Relaxed structures: BaSn on amorphous SiO2

The learned potential PET-MAD made the oxide and the electrode by melting and quenching. DFT then relaxed the atoms toward forces of 0.1 eV/Å.

A periodic stack of oxide and electrode (Ba14O68Si34Sn13), relaxed in r2SCAN:
129
Lattice="10.5 0 0 0 10.5 0 0 0 25.567" pbc="T T T"
O 3.405 2.256 0.072
O 7.881 3.484 0.276
O 1.089 6.084 0.324
Si 1.552 7.654 0.279
O 3.155 7.966 0.271
O 5.778 8.162 0.514
O 8.133 9.454 0.52
Si 4.356 8.945 0.75
Si 2.147 2.867 0.855
O 5.898 1.793 1.032
Si 7.164 8.43 1.319
Si 7.227 2.614 1.481
O 0.947 8.544 1.505
O 1.379 1.745 1.724
O 8.027 7.071 1.684
O 2.685 4.026 1.845
O 8.292 1.534 2.094
O 4.198 9.264 2.339
O 6.753 3.701 2.598
O 6.689 8.898 2.811
Si 0.765 9.183 3
O 9.747 9.849 2.99
Si 8.14 6.645 3.231
Si 9.018 0.779 3.344
Si 1.295 1.523 3.328
Si 2.825 4.083 3.448
O 1.692 10.449 3.488
Si 5.219 8.972 3.576
O 9.191 5.435 3.712
O 4.382 4.224 3.817
O 10.262 1.719 3.868
Si 5.822 3.508 3.916
O 6.717 6.256 3.921
O 2.216 2.668 4.035
O 2.039 5.393 3.964
O 1.212 7.965 3.997
O 5.655 1.94 4.117
O 8.845 7.669 4.356
O 4.572 7.78 4.44
O 7.961 0.696 4.58
O 5.468 10.075 4.704
Si 1.707 6.69 4.863
Si 6.371 0.846 5.083
Si 9.374 6.31 5.127
O 6.542 4.078 5.263
Si 6.687 5.679 5.458
O 0.347 6.285 5.765
O 2.821 6.899 6.007
Si 4.383 7.654 6.137
O 8.187 5.868 6.172
O 5.547 6.354 6.358
O 6.379 1.192 6.62
Ba 8.84 1.952 7.105
Ba 4.384 0.531 8.367
Ba 1.382 6.338 8.45
Sn 0.939 10.464 8.519
Ba 6.485 6.876 9.085
Sn 8.682 9.794 9.215
Sn 1.323 2.784 9.657
Sn 4.155 4.17 9.691
Sn 9.586 7.559 10.728
Ba 6.784 1.67 11.396
Sn 5.711 5.2 12.112
Ba 0.435 10.407 12.201
Ba 2.534 7.116 12.341
Ba 9.525 4.653 12.464
Sn 4.25 10.091 12.614
Ba 3.184 2.91 12.991
Ba 7.161 8.197 13.486
Sn 8.667 1.484 14.388
Sn 6.509 3.68 14.484
Sn 5.64 0.797 14.938
Sn 4.574 5.886 15.049
Sn 10.398 7.623 14.964
Sn 1.712 5.253 15.229
Ba 3.091 9.112 16.332
Ba 9.139 4.678 16.516
Ba 8.519 9.842 16.988
Ba 3.737 2.988 17.138
O 2.724 0.637 18.306
Si 4.024 8.685 19.547
O 7.197 0.584 19.562
O 2.425 2.741 19.747
O 9.205 9.313 19.722
Si 2.275 1.071 19.754
O 4.202 4.694 19.752
O 5.019 2.324 20.003
O 4.985 7.329 20.023
O 4.966 10.101 19.966
O 0.762 0.529 20.105
Si 5.767 0.929 20.357
Si 3.765 3.293 20.494
Si 7.95 10.033 20.565
Si 4.614 5.959 20.731
Si 10.264 10.019 20.819
O 3.043 8.775 20.962
O 3.07 0.825 21.205
O 6.968 8.957 21.251
O 9.01 0.31 21.55
O 5.833 5.353 21.688
O 3.308 6.097 21.718
O 6.447 1.204 21.856
O 0.304 8.956 21.902
O 3.455 3.538 22.064
Si 3.294 9.933 22.053
Si 6.146 8.831 22.673
O 4.797 9.761 22.716
Si 3.158 4.95 22.855
O 5.604 7.4 23.124
O 7.677 3.222 23.212
Si 6.838 1.83 23.31
Si 5.778 5.811 23.268
O 2.171 10.032 23.263
Si 0.725 9.3 23.444
O 1.695 5.052 23.513
O 7.374 9.086 23.69
O 4.402 5.177 23.902
O 5.404 1.947 24.06
O 7.063 5.473 24.188
O 9.949 10.025 24.17
O 7.788 0.977 24.317
Si 8.107 4.244 24.423
O 9.628 4.843 24.369
O 0.973 8.027 24.382
Si 8.368 9.999 24.559
Si 0.706 4.917 24.799
O 1.046 3.477 25.433
Si 4.786 1.448 25.468
O 4.43 10.364 25.536

A periodic stack of oxide and electrode (Ba14O68Si34Sn13), relaxed in r2SCAN:
129
Lattice="10.5 0 0 0 10.5 0 0 0 26.1015" pbc="T T T"
O 3.728 0.741 0.369
O 1.478 6.554 0.374
O 2.826 4.295 0.891
O 5.405 9.337 1.164
Si 6.794 8.537 1.285
O 10.18 8.304 1.457
O 7.965 9.593 1.614
Si 4.362 10.474 1.618
Si 0.637 7.023 1.688
O 1.792 2.107 2.146
O 10.283 5.685 2.081
O 10.144 0.398 2.23
Si 2.625 3.506 2.299
Si 9.408 9.455 2.328
O 3.119 9.666 2.282
O 5.121 1.078 2.535
O 6.646 7.417 2.486
Si 0.406 1.651 2.916
O 1.607 7.52 2.909
O 10.044 3.064 2.97
O 3.99 3.308 3.159
Si 0.102 4.578 3.223
O 1.74 4.449 3.308
O 4.113 7.354 3.274
Si 2.878 8.435 3.298
Si 5.623 7.76 3.696
Si 4.841 2.043 3.799
O 9.169 8.96 3.858
O 5.742 9.385 4.013
O 0.773 1.12 4.396
O 6.129 2.691 4.552
O 10.175 5.241 4.602
O 3.86 1.227 4.82
O 2.788 9.133 4.757
O 7.609 4.938 5.144
O 5.841 7.418 5.313
Si 8.992 8.845 5.477
Si 5.981 9.084 5.634
Si 3.353 10.402 5.636
Si 9.009 5.6 5.662
Si 6.77 3.649 5.778
Ba 3.376 4.881 5.783
O 9.069 7.237 5.876
Si 0.519 0.714 5.954
O 7.526 9.4 6.001
O 10.135 9.824 6.103
O 4.736 9.838 6.398
O 2.04 0.334 6.523
O 10.289 1.98 6.617
O 7.851 2.791 6.674
O 5.579 4.127 6.72
O 9.481 4.792 6.996
Si 9.351 3.112 7.449
Sn 2.495 3.531 8.768
Ba 5.913 2.195 8.86
Ba 0.412 6.396 8.921
Ba 5.708 6.3 9.356
Ba 1.966 0.232 10.046
Sn 10.208 2.975 9.965
Sn 8.529 8.253 10.544
Sn 5.851 9.601 10.619
Sn 3.564 8.049 11.649
Sn 6.375 3.902 11.818
Sn 9.059 5.238 11.787
Ba 2.837 4.534 12.089
Ba 8.545 1.062 12.516
Ba 0.488 8.238 13.242
Ba 6.558 7.291 13.511
Sn 1.34 1.67 13.634
Ba 4.636 0.513 13.683
Sn 5.895 3.823 14.68
Sn 2.949 3.334 15.497
Ba 9.856 3.852 15.817
Sn 8.532 9.688 15.808
Sn 6.853 1.609 16.389
Ba 1.509 10.484 16.698
Sn 5.628 9.362 16.789
Ba 4.782 5.951 17.193
O 10.305 5.059 17.959
Si 0.799 2.091 19.095
Ba 7.717 0.191 19.2
Si 9.957 4.716 19.443
O 2.378 2.342 19.708
O 8.297 4.751 19.681
O 10.44 3.241 19.945
O 5.849 6.069 19.932
O 0.319 0.632 19.963
O 4.936 1.312 20.073
O 0.051 8.476 20.242
O 4.39 3.961 20.445
Si 3.752 2.47 20.456
Si 7.394 5.744 20.536
O 0.013 5.814 20.603
O 8.252 7.095 20.836
Si 0.246 9.929 20.995
Si 9.892 7.214 21.065
Si 5.174 5.164 21.182
Si 4.805 0.708 21.599
O 6.679 4.936 21.814
O 4.144 9.739 21.762
O 9.307 10.019 21.841
O 3.721 1.88 22.017
O 1.5 9.852 22.023
O 4.184 5.834 22.25
O 6.237 0.762 22.369
O 10.063 7.687 22.651
Si 2.874 9.442 22.759
Si 9.191 8.993 23.134
O 2.862 7.88 23.171
O 7.732 8.367 23.44
O 10.431 2.097 23.503
Si 3.89 6.701 23.593
Si 6.364 0.852 24.007
O 5.291 7.378 24.071
O 3.133 10.315 24.089
O 9.663 10.002 24.345
O 7.853 1.401 24.382
Si 9.472 1.136 24.486
O 5.064 1.706 24.493
Si 6.52 8.327 24.512
O 6.088 9.885 24.631
O 3.214 5.735 24.72
O 2.378 2.188 24.79
Si 0.829 2.645 24.807
Si 3.582 1.125 24.925
O 0.963 4.245 25.131
O 10.282 1.778 25.797
Si 2.12 5.205 25.81
O 7.046 7.817 25.959

A periodic stack of oxide and electrode (Ba14O68Si34Sn13), relaxed in r2SCAN:
129
Lattice="10.5 0 0 0 10.5 0 0 0 26.2697" pbc="T T T"
O 0.722 2.213 0.173
Si 3.001 5.405 0.189
Si 1.464 9.623 0.298
Si 0.279 6.69 0.625
O 1.461 5.583 0.688
O 0.879 8.179 0.661
O 3.828 4.511 1.288
O 6.428 8.324 1.304
Si 3.869 2.871 1.379
O 1.337 0.102 1.585
Si 1.1 1.712 1.679
O 9.762 6.609 1.878
O 2.49 2.415 2.114
O 5.108 2.198 2.168
O 6.994 0.259 2.365
Si 6.911 9.135 2.614
O 10.413 2.055 2.739
Si 6.21 1.495 3.125
O 8.368 8.548 3.136
Si 9.46 7.321 3.288
O 7.081 2.741 3.715
O 5.68 8.833 3.683
O 0.413 7.564 4.034
O 3.23 10.473 4.072
O 8.704 6.218 4.22
Si 10.35 2.423 4.325
O 5.648 0.721 4.448
O 10.418 4.057 4.473
Si 4.712 9.884 4.518
O 1.156 1.696 4.933
Si 2.628 1.072 5.152
O 8.991 1.999 5.17
O 3.702 2.294 5.163
O 4.785 4.817 5.165
Si 9.483 5.164 5.205
Si 7.604 2.92 5.262
O 2.372 5.921 5.392
Si 1.165 7.03 5.416
O 8.18 4.375 5.795
Si 4.697 3.33 5.89
O 4.429 9.149 5.928
O 10.423 6.143 6.139
O 6.226 2.772 6.174
O 1.702 8.313 6.225
Si 3.689 5.479 6.282
Ba 6.592 7.204 6.317
O 2.544 0.323 6.59
Si 3.022 9.218 7.017
O 3.747 3.97 7.11
O 4.309 6.623 7.159
Ba 1.863 2.07 8.876
Ba 0.615 7.454 8.923
Sn 7.866 6.876 9.501
Ba 4.316 7.843 9.759
Ba 5.636 4.102 10.003
Sn 2.231 4.899 10.709
Sn 4.38 0.804 10.771
Ba 8.066 10.22 10.875
Sn 1.676 10.007 11.461
Sn 6.706 7.263 12.101
Sn 2.155 7.18 12.406
Ba 9.37 5.128 12.64
Sn 6.183 2.238 12.933
Ba 2.121 2.591 13.351
Ba 4.588 9.534 13.71
Sn 8.292 0.473 14.116
Ba 4.966 5.497 14.308
Sn 1.577 5.975 14.936
Sn 7.641 8.068 14.867
Ba 0.54 9.236 14.933
Sn 4.755 2.13 15.514
Sn 7.362 3.579 15.775
Sn 9.76 1.951 16.145
Ba 9.685 5.528 17.121
Ba 6.825 0.137 17.422
Ba 4.853 4.059 18.206
Si 9.653 1.181 19.022
O 6.109 2.316 19.296
O 10.398 2.697 19.317
O 0.236 0.041 19.711
O 0.509 7.79 19.925
O 0.952 5.069 20.041
O 8.397 1.224 20.145
O 6.079 0.038 20.53
Si 6.833 1.536 20.459
Si 0.253 3.629 20.549
Si 0.312 9.266 20.687
Si 1.004 6.518 20.828
O 2.485 6.874 21.415
O 9.384 9.16 21.445
O 9.46 4.103 21.452
O 1.238 2.839 21.585
O 4.263 8.823 21.591
O 1.595 9.3 21.737
Si 5.569 9.743 21.849
O 6.692 2.211 21.951
O 10.479 6.406 22.082
Si 2.831 8.303 22.154
O 6.834 8.816 22.32
Si 9.814 5.07 22.719
Si 8.392 9.141 22.697
O 5.143 0.372 22.953
Si 1.051 2.86 23.198
Si 5.849 1.816 23.268
O 8.4 0.084 23.428
O 0.478 4.333 23.587
O 8.541 5.475 23.621
O 4.852 3.024 23.664
O 10.492 1.814 23.81
O 2.963 8.089 23.768
O 8.926 8.064 23.761
O 2.414 2.426 23.906
O 6.69 1.604 24.634
Si 8.65 6.749 24.631
Si 3.623 3.11 24.702
Si 7.835 0.513 24.886
O 3.175 4.623 25.046
O 5.225 8.499 25.111
Si 3.654 8.208 25.238
Si 10.479 1.28 25.329
O 0.626 10.295 25.357
O 7.321 6.987 25.511
O 9.929 6.453 25.559
O 7.422 9.679 25.667
O 8.947 1.218 25.802
Si 6.578 8.355 25.966
O 3.916 2.341 26.106
O 2.987 9.427 26.069
O 3.557 6.883 26.166

A periodic stack of oxide and electrode (Ba14O68Si34Sn13), relaxed in r2SCAN:
129
Lattice="10.5 0 0 0 10.5 0 0 0 24.8119" pbc="T T T"
Si 1.49 1.977 0.086
O 3.562 8.361 0.31
Si 7.479 3.691 0.354
O 6.135 4.593 0.396
O 0.161 2.551 0.826
Si 4.632 5.023 0.8
O 8.759 4.449 0.995
O 8.17 8.465 1.077
O 2.641 1.691 1.168
O 7.288 2.345 1.229
O 0.762 5.034 1.545
Si 10.137 3.87 1.612
O 3.972 3.88 1.716
O 4.605 6.374 1.701
Si 3.592 7.637 1.791
O 5.048 1.514 2.179
Si 3.68 2.372 2.189
O 2.114 7.162 2.243
O 9.935 7.083 2.506
Si 9.017 8.422 2.462
Si 6.534 1.985 2.597
Si 0.821 6.272 2.606
O 9.985 9.702 2.626
O 4.141 8.62 2.939
O 9.905 3.559 3.204
O 7.384 0.883 3.428
O 6.396 3.3 3.586
O 7.926 8.54 3.637
O 1.151 0.759 3.73
O 3.091 2.478 3.693
O 0.946 5.518 4.075
Si 0.126 10.041 4.094
O 4.877 0.072 4.494
Si 0.092 4.192 4.54
Si 4.555 8.987 4.453
Si 1.982 1.776 4.645
Si 8.007 0.867 4.937
O 0.636 8.808 4.907
O 9.476 0.301 5.044
O 7.98 6.387 4.993
O 5.792 8.017 4.967
Si 7.473 7.918 5.058
O 1.055 3.033 5.205
Si 6.623 3.209 5.198
O 8.026 2.418 5.448
O 3.414 8.777 5.589
O 9.551 4.537 5.732
O 5.357 2.365 5.813
Si 5.338 0.744 5.902
O 2.566 0.988 5.918
O 6.905 0.274 5.999
O 6.716 4.583 5.983
Ba 4.163 5.907 6.006
Si 8.206 5.404 6.304
O 8.048 8.54 6.387
Si 2.9 10.001 6.764
O 4.55 0.066 7.137
Ba 0.017 8.248 7.302
Ba 10.269 2.773 7.864
Ba 6.644 9.141 8.402
Sn 2.194 5.779 8.669
Sn 8.08 5.839 8.877
Sn 5.01 6.025 9.346
Sn 8.876 0.617 10.301
Sn 0.037 5.305 10.285
Ba 6.67 3.283 10.638
Ba 3.016 4.875 11.906
Ba 9.801 8.24 12.213
Ba 4.556 8.442 12.545
Sn 7.111 0.433 12.76
Ba 10.284 2.37 12.919
Sn 7.614 6.362 14.116
Sn 1.788 10.07 14.065
Sn 6.954 3.595 14.192
Sn 1.832 7.082 14.541
Sn 7.019 8.985 15.057
Ba 4.486 1.406 15.257
Sn 8.144 1.257 15.386
Ba 4.71 5.642 16.062
Sn 3.327 8.853 16.259
O 3.586 3.309 16.779
Ba 10.299 9.296 16.837
Ba 9.102 4.891 17.077
Si 3.406 3.147 18.337
O 7.618 3.136 18.784
Si 6.2 4.18 18.756
O 2.511 1.78 18.88
O 2.16 4.093 18.977
O 10.253 2.847 19.068
O 4.84 3.209 19.116
O 0.602 10.314 19.415
Si 1.331 2.783 19.534
O 8.68 0.797 19.724
Si 8.746 2.407 19.683
O 8.543 6.352 19.747
Ba 2.924 9.724 19.723
Si 9.939 7.347 19.908
O 6.318 5.014 20.215
O 9.194 8.791 20.43
Si 9.813 10.282 20.357
Si 7.379 6.039 20.845
O 1.344 2.594 21.144
O 8.585 2.943 21.181
O 6.66 7.434 21.337
O 0.051 6.808 21.413
O 10.158 0.34 21.871
O 2.313 4.818 22.046
O 8.057 5.361 22.157
Si 1.307 3.599 22.411
Si 8.705 3.912 22.444
O 4.902 9.159 22.633
O 3.295 7.205 22.658
Si 6.306 8.23 22.682
O 10.289 4.028 22.768
Si 0.245 7.318 22.922
O 0.936 8.813 22.879
Si 2.633 5.845 23.241
Si 0.238 10.234 23.248
O 7.454 9.121 23.327
O 7.875 3.263 23.667
Si 4.227 8.048 23.677
O 1.965 3.036 23.773
O 1.203 6.344 23.81
O 5.662 7.255 23.847
O 9.381 7.443 23.785
O 1.305 0.65 24.01
O 3.654 5.266 24.344
Si 8.621 8.742 24.376
O 9.585 10.025 24.351

A periodic stack of oxide and electrode (Ba14O68Si34Sn13), relaxed in r2SCAN:
129
Lattice="10.5 0 0 0 10.5 0 0 0 25.7678" pbc="T T T"
O 5.573 4.914 0.149
Si 0.516 6.555 0.219
O 1.146 2.284 0.422
Si 0.196 3.62 0.566
O 7.124 10.285 0.635
O 4.421 8.508 0.654
O 0.72 5.101 0.919
O 0.679 10.219 0.893
O 0.041 7.656 1.329
Si 5.422 5.622 1.586
O 9.585 3.34 1.733
O 3.901 6.196 1.724
O 6.599 6.772 1.827
Si 3.74 7.804 1.926
Si 0.793 8.969 1.914
Si 7.325 0.339 2.107
O 6.395 1.692 2.219
O 2.287 8.449 2.193
O 8.882 0.691 2.403
O 5.915 4.817 2.949
O 8.569 5.442 3.036
O 4.505 0.186 3.124
Si 9.299 4.028 3.17
Si 7.053 6.027 3.248
O 6.861 9.688 3.203
O 4.612 8.09 3.253
O 0.115 9.519 3.328
Si 5.255 1.613 3.362
Si 9.95 0.495 3.598
O 4.095 2.691 3.7
O 0.607 1.629 3.812
Si 5.324 9.428 3.76
O 0.231 4.223 3.947
O 8.431 3.028 4.141
O 6.971 6.803 4.623
O 6.134 1.468 4.737
Si 0.734 2.944 4.807
O 9.06 0.592 5.004
Si 3.598 2.499 5.259
O 2.184 3.262 5.423
O 5.205 9.386 5.371
Si 8.715 2.158 5.496
Ba 8.962 8.236 5.545
O 3.396 0.931 5.583
O 10.163 2.724 6.045
O 4.811 3.073 6.242
Si 5.991 1.897 6.303
Si 4.129 10.181 6.44
O 7.551 2.291 6.616
Ba 5.258 6.638 6.676
O 5.395 0.672 7.174
Sn 2.181 8.599 7.264
Ba 0.278 5.272 8.317
Sn 8.106 7.574 8.76
Ba 10.473 10.334 9.514
Ba 5.257 9.923 9.562
Sn 2.804 7.327 9.826
Ba 6.984 4.908 10.942
Sn 7.548 1.6 11.172
Sn 9.977 3.262 11.307
Sn 7.863 9.196 11.607
Ba 2.855 3.087 11.673
Sn 2.519 9.783 11.859
Ba 10.446 6.942 12.107
Ba 4.913 7.305 12.56
Ba 10.141 0.421 13.786
Ba 5.425 0.457 13.905
Sn 10.431 4.092 14.277
Sn 5.011 4.195 14.346
Sn 2.43 5.606 14.446
Sn 7.709 5.366 14.473
Sn 7.725 8.304 14.596
Sn 2.482 8.689 14.683
Ba 10.318 7.046 16.388
Ba 2.386 2.83 16.508
Ba 5.075 6.96 16.545
O 8.64 4.779 18.567
O 0.665 3.369 18.922
O 0.512 6.103 18.908
Si 10.188 4.67 19.183
O 1.8 0.96 19.862
O 1.791 8.565 19.921
Si 8.059 5.07 20.124
Si 0.88 2.306 20.212
Si 1.226 7.009 20.152
O 8.886 9.102 20.235
O 9.877 1.594 20.3
O 7.951 6.683 20.275
O 2.366 5.944 20.636
O 6.719 4.385 20.704
O 9.543 4.598 20.724
Si 1.661 10.035 20.721
Si 9.35 0.096 20.813
Si 8.95 7.693 21.077
O 10.489 7.181 21.165
O 1.638 3.342 21.306
O 7.944 0.45 21.52
O 4.154 4.149 21.525
O 0.235 10.106 21.545
Si 2.603 4.664 21.65
Si 5.712 3.859 21.9
O 2.709 10.203 21.948
O 6.045 2.269 22.099
Si 7.357 1.462 22.606
O 8.482 7.605 22.623
O 8.554 2.512 22.976
O 2.338 5.42 23.103
O 6.019 4.599 23.299
O 1.806 8.195 23.267
Si 2.277 9.767 23.454
O 7.107 0.599 23.95
Si 2.528 6.847 23.874
O 4.105 7.203 24.05
O 1.24 0.296 24.199
Si 8.623 7.296 24.204
O 6.064 8.823 24.427
O 3.611 9.794 24.358
Si 8.873 2.727 24.541
O 7.533 6.183 24.668
O 10.023 6.662 24.72
O 10.056 3.779 24.845
Si 6.697 4.796 24.751
Si 4.55 8.565 24.822
O 8.54 8.799 24.842
Si 7.259 9.792 24.892
O 9.473 1.316 25.186
O 7.545 3.452 25.151
O 1.993 6.831 25.406
Si 0.533 0.887 25.543

A periodic stack of oxide and electrode (Ba14O68Si34Sn13), relaxed in r2SCAN:
129
Lattice="10.5 0 0 0 10.5 0 0 0 24.3589" pbc="T T T"
O 9.06 2.885 0.433
Si 6.645 5.054 0.368
Si 3.912 6.127 0.433
O 3.074 4.736 0.636
O 5.527 9.817 0.7
Si 4.212 0.283 0.876
O 5.41 5.878 0.935
O 8.11 9.964 0.883
O 0.76 5.724 1.044
Si 0.409 7.3 0.964
O 9.287 7.375 1.001
O 1.021 3.036 1.229
O 2.947 9.844 1.206
O 3.34 7.231 1.434
Si 1.712 4.502 1.487
O 7.823 5.147 1.476
Si 10.024 2.549 1.685
O 9.888 0.968 2.134
O 4.328 1.382 2.078
Si 8.48 6.486 2.091
O 1.124 8.204 2.125
Si 2.729 8.539 2.132
Si 8.444 0.174 2.304
O 7.428 1.407 2.581
O 7.29 7.338 2.762
O 9.532 3.513 2.888
O 1.949 4.543 3.09
O 9.635 6.226 3.19
O 5.777 3.305 3.279
Si 4.582 2.153 3.482
O 3.478 8.857 3.523
O 8.217 9.64 3.557
Si 6.906 2.231 3.864
Si 7.448 8.263 4.081
O 3.215 2.568 4.233
O 5.64 1.327 4.524
Si 9.55 3.484 4.503
Si 2.01 3.665 4.454
O 5.943 8.394 4.693
O 8.155 2.638 4.835
O 0.57 2.911 4.816
Si 9.743 6.442 4.792
Si 4.263 8.405 4.902
O 8.52 7.518 5.113
O 3.627 6.903 5.197
O 9.422 4.899 5.308
O 0.732 6.871 5.267
O 2.291 4.684 5.659
Si 2.257 6.315 6.067
O 3.956 9.382 6.122
Ba 1.626 9.178 7.302
Ba 5.249 1.02 7.388
Ba 5.208 6.761 8.114
Ba 0.376 4.232 8.413
Sn 2.297 1.266 9.178
Sn 7.418 3.591 9.299
Sn 3.797 3.855 9.413
Sn 8.379 6.468 9.821
Sn 4.019 9.439 10.038
Ba 9.876 0.071 10.809
Sn 5.899 5.316 11.192
Sn 1.695 3.083 11.398
Ba 5.186 1.865 12.01
Ba 2.77 6.502 12.042
Sn 9.77 7.107 12.263
Sn 2.447 10.097 12.428
Ba 8.911 3.9 12.607
Ba 6.484 8.545 12.845
Sn 8.806 0.73 13.869
Sn 5.789 4.905 14.131
Ba 1.437 2.149 14.742
Ba 0.291 8.752 14.919
Sn 3.821 10.021 14.971
Sn 8.287 6.244 15.12
Ba 6.422 1.7 16.032
Ba 5.146 7.24 16.726
O 7.301 0.431 18.395
Ba 9.002 6.774 18.527
O 6.518 6.417 18.847
O 9.491 1.787 18.85
Si 6.525 9.444 18.866
O 1.856 1.924 18.979
O 4.558 2.457 19.347
Si 8.014 1.418 19.463
O 7.139 2.791 19.582
O 1.355 5.759 19.635
Si 0.362 1.966 19.672
Si 3.126 2.125 20.022
O 7.863 8.794 20.021
Si 5.72 3.108 20.308
O 0.202 3.453 20.376
Si 6.36 6.051 20.372
O 5.84 10.011 20.361
O 5.494 4.683 20.527
O 0.44 0.738 20.704
Si 1.434 4.447 20.708
O 2.737 3.513 20.8
O 3.211 7.299 20.806
O 8.083 0.712 20.94
O 7.902 5.702 20.928
Si 1.716 6.764 20.92
O 3.32 0.926 21.075
O 0.715 7.992 21.203
Si 7.244 9.796 21.176
O 5.698 7.19 21.361
O 5.562 2.453 21.795
O 1.517 5.498 21.967
Si 4.276 7.626 21.997
Si 0.341 0.555 22.294
O 7.943 2.978 22.438
Si 8.492 5.827 22.443
O 4.03 9.182 22.402
Si 3.313 0.14 22.489
O 9.127 7.291 22.524
Si 10.384 8.261 22.598
O 9.867 9.798 22.626
O 7.076 9.415 22.761
O 1.746 0.037 22.875
O 10.432 2.019 22.852
O 9.624 4.714 22.871
Si 6.522 2.563 23.086
Si 9.332 3.146 23.224
O 3.929 6.688 23.274
O 7.221 5.789 23.413
O 3.962 0.944 23.758
O 6.745 1.204 23.861
O 0.824 7.895 23.862
O 6.104 3.614 24.241
Si 6.878 10.155 24.204

A periodic stack of oxide and electrode (Ba14O68Si34Sn13), relaxed in r2SCAN:
129
Lattice="10.5 0 0 0 10.5 0 0 0 25.2839" pbc="T T T"
O 6.788 7.113 0.152
O 5.296 4.878 0.368
Si 3.284 7.929 0.496
Si 5.101 3.334 0.816
O 9.251 3.38 0.934
O 6.589 2.723 0.985
Si 0.131 4.251 0.977
O 7.048 9.662 0.95
Si 5.78 6.259 1.078
O 1.467 3.365 1.224
O 4.462 7.171 1.309
O 2.555 8.962 1.487
Si 8.015 2.717 1.766
O 2.489 1.085 1.938
O 8.393 1.182 2.063
O 4.075 3.257 2.079
Si 2.548 2.673 2.211
O 10.456 5.329 2.167
Si 7.772 10.201 2.291
O 6.593 5.862 2.425
O 8.948 9.146 2.591
Si 2.318 10.112 2.593
O 7.742 3.547 3.135
O 0.845 9.956 3.212
O 6.694 10.262 3.487
Si 7.309 5.03 3.622
O 2.129 3.03 3.726
Si 10.263 5.908 3.664
O 0.136 7.466 3.679
Si 10.134 9.002 3.687
O 3.4 9.988 3.781
O 8.696 5.726 4.12
O 4.681 7.104 4.39
O 0.834 5.164 4.639
O 6.176 4.896 4.803
Si 2.018 4.095 4.924
O 9.574 9.392 5.13
Si 6.518 10.386 5.096
O 3.471 4.803 5.192
Si 4.815 5.69 5.222
Si 3.641 10.402 5.324
O 5.095 0.635 5.388
O 6.349 8.844 5.686
O 7.745 0.679 5.762
O 10.321 1.309 5.768
Si 4.981 7.977 5.769
O 2.453 0.767 5.918
O 1.599 3.243 6.233
O 3.777 8.987 6.152
Si 9.282 0.076 6.294
Si 1.216 1.643 6.523
O 5.05 6.56 6.654
O 1.107 1.502 8.092
Ba 7.475 2.553 8.419
Ba 1.278 3.917 8.902
Ba 8.583 8.708 8.981
Ba 2.154 10.388 9.739
Sn 5.697 0.021 9.831
Ba 4.966 6.324 10.027
Sn 8.733 5.501 10.144
Sn 4.413 2.756 10.263
Sn 0.994 7.083 10.255
Sn 8.188 0.515 11.554
Sn 9.394 3.274 11.907
Ba 2.011 4.546 12.559
Sn 1.836 8.103 12.866
Ba 8.576 7.57 12.964
Ba 4.802 10.232 13.153
Ba 6.161 3.426 13.355
Sn 4.67 6.697 13.479
Ba 0.682 0.852 13.569
Sn 8.059 0.485 14.59
Sn 3.358 1.981 15.598
Sn 3.282 4.954 15.681
Sn 6.016 6.012 16.059
Ba 9.016 4.058 16.201
Ba 3.132 8.502 16.188
Sn 5.971 1.024 16.472
Ba 7.955 8.579 17.174
O 9.245 6.258 17.61
Ba 4.806 3.586 18.417
Si 0.678 8.536 18.453
O 0.803 1.841 18.878
O 0.107 4.47 18.952
Si 9.959 6.007 18.999
O 1.812 9.718 19.106
O 9.73 9.169 19.217
O 0.639 7.082 19.357
Si 0.077 3.053 19.7
Si 1.476 0.633 19.787
O 9.026 2.632 19.849
O 8.827 5.997 20.218
O 6.466 2.399 20.417
O 2.72 1.449 20.512
O 8.181 0.199 20.597
O 3.636 6.61 20.611
Si 7.981 1.774 20.711
Si 9.567 9.836 20.678
O 0.339 0.314 20.941
O 6.427 7.096 20.865
O 3.303 4.049 21.064
O 0.827 3.168 21.155
Si 7.676 6.119 21.319
Si 2.363 2.746 21.446
Si 4.928 7.195 21.479
O 6.937 4.716 21.627
Si 3.316 5.508 21.819
Si 6.595 3.189 21.895
O 9.43 8.831 21.907
O 4.599 8.691 21.97
O 7.932 2.32 22.279
O 4.655 6.033 22.647
O 8.312 6.64 22.712
O 5.299 2.977 22.782
O 2.062 5.539 22.827
O 2.729 2.381 22.972
Si 9.332 7.823 23.149
O 4.529 0.476 23.23
Si 4.817 9.408 23.406
Si 4.215 2.015 23.511
O 0.298 7.279 23.494
O 6.355 9.159 23.796
Si 1.259 6.154 24.114
O 8.761 8.545 24.48
O 3.857 8.776 24.526
O 0.373 5.012 24.847
O 4.305 2.405 25.049
Si 7.243 8.612 25.027
O 2.258 6.819 25.196
